Relaxed surfaces of TiC53 (F-43m)

Miller indices refer to the conventional cell with roughly a = 10.8 Å. A slab's termination, or an adsorbate's site, needn't be the most stable one. Unless it was free, the lattice is the bulk crystal's, which may come from another functional.

A (110) slab (159 C and 3 Ti atoms), relaxed in r2SCAN with the first 56 atoms held:
162
Lattice="7.6556 0 0 0 10.8267 0 0 0 27.4547" pbc="T T F"
C 0 9.766 11.399
C 3.828 4.353 12.228
C 0 3.611 12.449
C 2.549 3.587 12.423
C 5.107 3.587 12.423
C 1.275 4.515 12.446
C 6.38 4.515 12.446
C 0 7.215 12.447
C 2.524 7.24 12.449
C 5.132 7.24 12.449
C 1.285 8.12 12.442
C 6.37 8.12 12.442
C 2.554 0 12.454
C 5.101 0 12.454
C 1.282 0.898 12.452
C 3.828 0.901 12.453
C 6.374 0.898 12.452
C 3.828 8.125 12.457
C 0 10.809 12.483
C 1.278 1.803 13.727
C 3.828 1.801 13.727
C 6.377 1.803 13.727
C 0 2.707 13.727
C 2.557 2.702 13.727
C 5.098 2.702 13.727
C 1.245 5.431 13.727
Ti 3.828 5.413 13.727
C 6.411 5.431 13.727
C 0 6.302 13.727
C 2.328 6.474 13.727
C 5.327 6.474 13.727
C 1.28 9.025 13.727
C 3.828 9.026 13.727
C 6.375 9.025 13.727
C 0 9.938 13.727
C 2.553 9.925 13.727
C 5.102 9.925 13.727
C 2.554 0 15.001
C 5.101 0 15.001
C 1.282 0.898 15.003
C 3.828 0.901 15.002
C 6.374 0.898 15.003
C 0 3.611 15.006
C 2.549 3.587 15.032
C 5.107 3.587 15.032
C 1.275 4.515 15.009
C 6.38 4.515 15.009
C 0 7.215 15.008
C 2.524 7.24 15.006
C 5.132 7.24 15.006
C 1.285 8.12 15.013
C 3.828 8.125 14.998
C 6.37 8.12 15.013
C 0 10.809 14.972
C 3.828 4.353 15.227
C 0 9.766 16.056
C 0 3.698 7.616
C 2.553 3.685 7.591
C 5.103 3.685 7.591
C 1.278 4.4 7.611
C 3.828 4.395 7.607
C 6.378 4.4 7.611
C 2.555 2.283 8.062
C 5.1 2.283 8.062
C 0 2.345 8.202
C 1.278 5.762 8.186
C 3.828 5.769 8.168
C 6.378 5.762 8.186
C 3.828 1.627 8.376
C 1.295 1.756 8.564
C 6.36 1.756 8.564
C 0 6.317 8.61
C 2.555 6.337 8.579
C 5.101 6.337 8.579
C 3.828 0.476 9.321
Ti 0 9.842 9.424
C 1.396 0.875 9.768
C 6.26 0.875 9.768
C 0 7.26 9.82
C 2.553 7.331 9.752
C 5.103 7.331 9.752
C 2.562 0.024 9.905
C 5.094 0.024 9.905
C 1.267 8.162 9.866
C 6.388 8.162 9.866
C 3.828 8.082 9.968
C 0 3.693 10.195
C 2.538 3.677 10.172
C 5.118 3.677 10.172
C 1.28 4.371 10.202
C 3.828 4.357 10.237
C 6.376 4.371 10.202
C 1.256 1.708 11.14
C 6.4 1.708 11.14
C 2.541 2.556 11.123
C 5.114 2.556 11.123
C 3.828 5.515 11.136
C 3.828 9.028 11.145
C 0 2.585 11.158
C 1.275 5.491 11.164
C 6.381 5.491 11.164
C 0 6.349 11.163
C 2.54 6.355 11.171
C 5.116 6.355 11.171
C 1.291 8.998 11.192
C 6.365 8.998 11.192
C 2.565 9.942 11.157
C 5.091 9.942 11.157
C 3.828 1.815 11.295
C 3.828 1.815 16.16
C 1.256 1.708 16.315
C 6.4 1.708 16.315
C 0 2.585 16.297
C 2.541 2.556 16.332
C 5.114 2.556 16.332
C 1.275 5.491 16.291
C 3.828 5.515 16.318
C 6.381 5.491 16.291
C 0 6.349 16.292
C 2.54 6.355 16.284
C 5.116 6.355 16.284
C 1.291 8.998 16.263
C 3.828 9.028 16.31
C 6.365 8.998 16.263
C 2.565 9.942 16.298
C 5.091 9.942 16.298
C 3.828 4.357 17.218
C 0 3.693 17.26
C 2.538 3.677 17.283
C 5.118 3.677 17.283
C 1.28 4.371 17.253
C 6.376 4.371 17.253
C 2.562 0.024 17.55
C 5.094 0.024 17.55
C 3.828 8.082 17.487
C 0 7.26 17.634
C 1.267 8.162 17.589
C 6.388 8.162 17.589
C 1.396 0.875 17.687
C 6.26 0.875 17.687
C 2.553 7.331 17.703
C 5.103 7.331 17.703
Ti 0 9.842 18.03
C 3.828 0.476 18.134
C 0 6.317 18.845
C 1.295 1.756 18.891
C 6.36 1.756 18.891
C 2.555 6.337 18.875
C 5.101 6.337 18.875
C 3.828 1.627 19.078
C 0 2.345 19.253
C 1.278 5.762 19.268
C 3.828 5.769 19.286
C 6.378 5.762 19.268
C 2.555 2.283 19.393
C 5.1 2.283 19.393
C 0 3.698 19.838
C 1.278 4.4 19.843
C 3.828 4.395 19.848
C 6.378 4.4 19.843
C 2.553 3.685 19.864
C 5.103 3.685 19.864
